Relaxed surfaces of TiNi6Zn5 (P2/m)

Miller indices refer to the conventional cell with roughly a = 4.3 Å, b = 5.4 Å, c = 6.4 Å, beta = 96.6°. A slab's termination, or an adsorbate's site, needn't be the most stable one. Unless it was free, the lattice is the bulk crystal's, which may come from another functional.

A (001) slab with H added as an adsorbate (HNi24Ti4Zn20), relaxed in RPBE with the first 32 atoms held:
49
Lattice="4.3521 5.4837 0 -4.3521 5.4837 0 0 0 25.3359" pbc="T T F"
Zn 1.083 2.742 5.979
Zn -3.24 5.484 5.986
Zn 1.112 5.484 5.986
Zn 1.083 8.226 5.979
Ni -1.073 1.372 6.234
Ni -1.073 4.112 6.234
Ni -1.073 6.856 6.234
Ni -1.073 9.595 6.234
Ni -2.933 4.102 8.191
Ni 1.419 4.102 8.191
Ti -0.721 5.484 8.218
Ti 3.631 5.484 8.218
Ni -2.933 6.866 8.191
Ni 1.419 6.866 8.191
Zn -0.733 2.742 8.292
Zn -0.733 8.226 8.292
Zn 1.77 2.742 10.319
Zn -2.603 5.484 10.318
Zn 1.749 5.484 10.318
Zn 1.77 8.226 10.319
Ni -0.411 1.37 10.387
Ni -0.411 4.113 10.387
Ni -0.411 6.854 10.387
Ni -0.411 9.597 10.387
Ni -2.023 4.113 12.449
Ni 2.329 4.113 12.449
Ni -2.023 6.854 12.449
Ni 2.329 6.854 12.449
Zn 0.149 2.742 12.517
Zn -4.183 5.484 12.518
Zn 0.169 5.484 12.518
Zn 0.149 8.226 12.517
Zn -1.665 2.742 14.535
Zn -1.68 8.226 14.54
Ni 0.519 1.383 14.63
Ni 0.519 4.101 14.63
Ti -1.677 5.492 14.623
Ti 2.675 5.475 14.623
Ni 0.538 6.872 14.639
Ni 0.538 9.579 14.639
Ni 2.987 4.119 16.61
Ni -1.365 6.849 16.61
Ni -1.363 4.065 16.652
Ni 2.989 6.903 16.652
Zn -3.56 5.496 16.819
Zn 0.792 5.472 16.819
Zn 0.797 8.226 16.846
Zn 0.827 2.742 16.851
H -1.685 2.742 17.669

A (001) slab with H added as an adsorbate (HNi24Ti4Zn20), relaxed in RPBE with the first 32 atoms held:
49
Lattice="4.3521 5.4837 0 -4.3521 5.4837 0 0 0 25.3359" pbc="T T F"
Zn 1.083 2.742 5.979
Zn -3.24 5.484 5.986
Zn 1.112 5.484 5.986
Zn 1.083 8.226 5.979
Ni -1.073 1.372 6.234
Ni -1.073 4.112 6.234
Ni -1.073 6.856 6.234
Ni -1.073 9.595 6.234
Ni -2.933 4.102 8.191
Ni 1.419 4.102 8.191
Ti -0.721 5.484 8.218
Ti 3.631 5.484 8.218
Ni -2.933 6.866 8.191
Ni 1.419 6.866 8.191
Zn -0.733 2.742 8.292
Zn -0.733 8.226 8.292
Zn 1.77 2.742 10.319
Zn -2.603 5.484 10.318
Zn 1.749 5.484 10.318
Zn 1.77 8.226 10.319
Ni -0.411 1.37 10.387
Ni -0.411 4.113 10.387
Ni -0.411 6.854 10.387
Ni -0.411 9.597 10.387
Ni -2.023 4.113 12.449
Ni 2.329 4.113 12.449
Ni -2.023 6.854 12.449
Ni 2.329 6.854 12.449
Zn 0.149 2.742 12.517
Zn -4.183 5.484 12.518
Zn 0.169 5.484 12.518
Zn 0.149 8.226 12.517
Zn -1.688 2.742 14.542
Zn -1.7 8.225 14.54
Ni 0.498 1.386 14.636
Ni 0.498 4.098 14.636
Ti -1.704 5.492 14.628
Ti 2.648 5.475 14.627
Ni 0.511 6.874 14.641
Ni 0.511 9.577 14.64
Ni 2.897 4.11 16.611
Ni -1.455 6.858 16.611
Ni -1.444 4.068 16.657
Ni 2.908 6.899 16.657
Zn -3.627 5.476 16.814
Zn 0.724 5.491 16.814
Zn 0.723 8.226 16.845
Zn 0.751 2.742 16.882
H -1.073 2.742 17.675

A (001) slab with S added as an adsorbate (Ni24STi4Zn20), relaxed in RPBE with the first 32 atoms held:
49
Lattice="4.3521 5.4837 0 -4.3521 5.4837 0 0 0 25.3359" pbc="T T F"
Zn 1.083 2.742 5.979
Zn -3.24 5.484 5.986
Zn 1.112 5.484 5.986
Zn 1.083 8.226 5.979
Ni -1.073 1.372 6.234
Ni -1.073 4.112 6.234
Ni -1.073 6.856 6.234
Ni -1.073 9.595 6.234
Ni -2.933 4.102 8.191
Ni 1.419 4.102 8.191
Ti -0.721 5.484 8.218
Ti 3.631 5.484 8.218
Ni -2.933 6.866 8.191
Ni 1.419 6.866 8.191
Zn -0.733 2.742 8.292
Zn -0.733 8.226 8.292
Zn 1.77 2.742 10.319
Zn -2.603 5.484 10.318
Zn 1.749 5.484 10.318
Zn 1.77 8.226 10.319
Ni -0.411 1.37 10.387
Ni -0.411 4.113 10.387
Ni -0.411 6.854 10.387
Ni -0.411 9.597 10.387
Ni -2.023 4.113 12.449
Ni 2.329 4.113 12.449
Ni -2.023 6.854 12.449
Ni 2.329 6.854 12.449
Zn 0.149 2.742 12.517
Zn -4.183 5.484 12.518
Zn 0.169 5.484 12.518
Zn 0.149 8.226 12.517
Zn -1.696 2.758 14.547
Zn -1.696 8.21 14.547
Ni 0.5 4.1 14.635
Ti -1.713 5.484 14.572
Ti 2.65 5.484 14.628
Ni 0.5 6.867 14.635
Ni 0.505 1.373 14.657
Ni 0.505 9.595 14.657
Ni 2.962 4.081 16.601
Ni 2.962 6.886 16.601
Ni -1.32 4.11 16.673
Ni -1.32 6.858 16.673
Zn 0.827 2.747 16.814
Zn 0.854 5.484 16.835
Zn 0.827 8.22 16.814
Zn -3.691 5.484 16.882
S -1.797 5.484 18.323

A (001) slab with S added as an adsorbate (Ni24STi4Zn20), relaxed in RPBE with the first 32 atoms held:
49
Lattice="4.3521 5.4837 0 -4.3521 5.4837 0 0 0 25.3359" pbc="T T F"
Zn 1.083 2.742 5.979
Zn -3.24 5.484 5.986
Zn 1.112 5.484 5.986
Zn 1.083 8.226 5.979
Ni -1.073 1.372 6.234
Ni -1.073 4.112 6.234
Ni -1.073 6.856 6.234
Ni -1.073 9.595 6.234
Ni -2.933 4.102 8.191
Ni 1.419 4.102 8.191
Ti -0.721 5.484 8.218
Ti 3.631 5.484 8.218
Ni -2.933 6.866 8.191
Ni 1.419 6.866 8.191
Zn -0.733 2.742 8.292
Zn -0.733 8.226 8.292
Zn 1.77 2.742 10.319
Zn -2.603 5.484 10.318
Zn 1.749 5.484 10.318
Zn 1.77 8.226 10.319
Ni -0.411 1.37 10.387
Ni -0.411 4.113 10.387
Ni -0.411 6.854 10.387
Ni -0.411 9.597 10.387
Ni -2.023 4.113 12.449
Ni 2.329 4.113 12.449
Ni -2.023 6.854 12.449
Ni 2.329 6.854 12.449
Zn 0.149 2.742 12.517
Zn -4.183 5.484 12.518
Zn 0.169 5.484 12.518
Zn 0.149 8.226 12.517
Zn -1.711 2.742 14.537
Ni 0.515 1.394 14.632
Ni 0.515 4.09 14.632
Ti -1.694 5.489 14.606
Ti 2.658 5.479 14.606
Ni 0.491 6.852 14.639
Zn -1.673 8.226 14.601
Ni 0.491 9.6 14.639
Ni -1.34 4.159 16.585
Ni 3.012 6.809 16.585
Ni 3.127 4.068 16.723
Ni -1.225 6.9 16.723
Zn 0.732 2.742 16.821
Zn -3.498 5.485 16.812
Zn 0.854 5.483 16.812
Zn 0.939 8.226 16.833
S -1.915 8.226 18.383
